Relaxed structures from a DFT study of the aqueous equilibrium [Ru(SO4)(H2O)5]⁺ + SO4²⁻ ⇌ [Ru(SO4)2(H2O)4]⁻ + H2O; ligand, in any protonation state: sulfate

They can include metastable forms and fragments. Learned potentials proposed many of the starting structures.

A dissolved species with 12 outer waters (32 H, 24 O, 1 Ru and 2 S atoms, charge -1, doublet), relaxed in B3LYP-D4 in a continuum of water:
59
pbc="F F F"
Ru -0.11 -0.168 -0.231
O 0.972 -1.718 -0.947
S 0.473 -2.715 -2.012
O -0.771 -3.322 -1.487
O 0.206 -1.952 -3.248
O 1.537 -3.701 -2.186
O 1.113 2.838 0.939
S 2.109 2.064 0.162
O 1.324 1.142 -0.799
O 2.94 2.911 -0.683
O 2.889 1.201 1.072
O -1.067 0.139 -2.057
O -1.725 -1.415 0.15
O 0.858 -0.571 1.577
O -1.114 1.378 0.677
H -1.815 1.848 0.13
H -1.621 -2.203 -0.443
H 0.299 -0.427 2.406
H -0.69 -0.471 -2.73
H -0.996 1.081 -2.42
H -1.838 -1.781 1.08
H -0.446 2.054 0.952
H 1.679 -0.032 1.65
O 2.054 0.344 -3.438
H 1.864 0.682 -2.541
H 1.5 -0.456 -3.502
O 1.011 4.27 -2.425
H 1.763 3.811 -2.002
H 0.559 4.707 -1.668
O -0.685 -0.483 3.668
H -1.297 0.269 3.653
H -1.219 -1.259 3.373
O 1.885 -3.222 1.917
H 2.517 -3.389 1.177
H 1.574 -2.304 1.781
O -1.936 -2.62 2.478
H -1.421 -3.396 2.111
H -2.819 -2.953 2.699
O -0.44 -4.457 1.226
H 0.443 -4.072 1.466
H -0.574 -4.189 0.296
O 3.541 -3.71 -0.25
H 3.936 -4.595 -0.233
H 2.87 -3.746 -0.968
O -0.275 5.041 -0.065
H 0.188 4.277 0.344
H -1.195 4.747 -0.157
O -3.003 2.468 -0.788
H -3.52 1.621 -0.845
H -3.573 3.103 -0.331
O -1.139 2.594 -2.897
H -1.795 2.834 -2.211
H -0.34 3.152 -2.725
O -4.053 -0.032 -0.805
H -4.767 -0.178 -0.165
H -3.288 -0.533 -0.451
O 2.726 1.708 3.859
H 1.903 2.206 3.974
H 2.797 1.581 2.891
